Relaxed surfaces of TmS (Fm-3m)

Miller indices refer to the conventional cell with roughly a = 5.4 Å. A slab's termination, or an adsorbate's site, needn't be the most stable one. Unless it was free, the lattice is the bulk crystal's, which may come from another functional.

A (100) slab (6 S and 6 Tm atoms), relaxed in r2SCAN+rVV10:
12
Lattice="3.8079 0 0 0 3.8079 0 0 0 28.7629" pbc="T T F"
S 1.904 1.904 7.467
Tm 0 0 7.842
Tm 1.904 1.904 10.308
S 0 0 10.381
Tm 0 0 12.988
S 1.904 1.904 13.054
S 0 0 15.709
Tm 1.904 1.904 15.775
S 1.904 1.904 18.382
Tm 0 0 18.455
Tm 1.904 1.904 20.921
S 0 0 21.296
